Relaxed point defects in Ti2Ge3Si (C2221)

Each is one defect in a periodic cell, named by the atoms that it adds and removes. Nearby atoms may have rearranged, and its site needn't be the most stable one. Unless it was free, the lattice is the bulk crystal's, which may come from another functional.

One interstitial Fe atom (FeGe36Si12Ti24, net moment 0.7 μB), relaxed in r2SCAN with the lattice free:
73
Lattice="0.0233 8.5843 -0.0095 7.4683 -4.2715 0.003 14.9175 -17.1079 -17.4892" pbc="T T T"
Ti 21.132 -17.114 -17.484
Ge 16.224 -14.238 -17.457
Ti 18.668 -12.815 -17.491
Ge 21.121 -19.855 -17.361
Ge 18.694 -18.549 -17.45
Ge 21.198 -14.385 -17.289
Si 19.891 -17.823 -15.283
Ge 17.405 -16.411 -15.307
Ti 14.964 -14.991 -15.259
Si 17.441 -13.565 -15.289
Ge 14.955 -12.167 -15.287
Ge 19.926 -12.161 -15.269
Ti 17.436 -10.698 -15.295
Si 14.955 -9.228 -15.26
Ti 19.877 -15.016 -15.248
Ge 18.632 -14.249 -13.116
Ti 16.201 -12.845 -13.106
Ge 13.669 -11.415 -13.08
Ge 16.162 -9.975 -13.145
Ti 13.714 -8.548 -13.084
Ge 11.174 -7.134 -13.089
Ge 16.173 -7.13 -13.073
Ge 13.671 -5.692 -13.146
Ti 11.228 -4.258 -13.119
Ge 14.926 -13.54 -10.934
Si 12.446 -12.128 -10.939
Ti 9.949 -10.692 -10.933
Ti 14.94 -10.675 -10.938
Ge 12.446 -9.259 -10.929
Si 9.952 -7.831 -10.932
Si 14.947 -7.817 -10.933
Ti 12.456 -6.394 -10.947
Ge 9.974 -4.974 -10.935
Ti 11.19 -8.548 -8.76
Ge 8.744 -7.131 -8.784
Ge 13.725 -7.122 -8.796
Ti 8.701 -4.268 -8.769
Ti 13.692 -4.252 -8.761
Ge 11.267 -2.819 -8.818
Ge 8.751 -1.406 -8.756
Ge 13.729 -9.963 -8.734
Ge 11.239 -5.691 -8.735
Ge 12.461 -7.856 -6.576
Ti 9.959 -6.423 -6.57
Si 7.469 -4.974 -6.582
Si 12.474 -4.991 -6.587
Ge 10.023 -3.603 -6.647
Ti 7.476 -2.122 -6.614
Ti 12.474 -2.133 -6.609
Si 9.94 -0.638 -6.639
Ge 7.472 0.746 -6.585
Ge 11.114 -1.427 -4.552
Ge 8.774 -2.852 -4.52
Ge 11.193 -7.134 -4.362
Ge 8.669 -5.674 -4.422
Ti 11.236 -4.285 -4.409
Ti 6.258 -4.249 -4.385
Ge 6.219 -1.4 -4.431
Ti 8.748 0.057 -4.423
Ge 6.198 1.463 -4.37
Si 7.744 -3.184 -2.411
Ge 4.645 3.482 -2.405
Ti 5.003 -2.114 -2.187
Ge 2.514 -0.71 -2.197
Ge 7.495 -0.646 -2.195
Si 4.985 0.695 -2.197
Ti 2.512 2.149 -2.224
Ti 7.482 2.17 -2.187
Si 2.494 5.059 -2.213
Fe 6.406 4.211 -1.436
Ti 1.159 0.026 -0.028
Ge 3.783 1.434 -0.033
Ge 1.304 5.708 -0.015
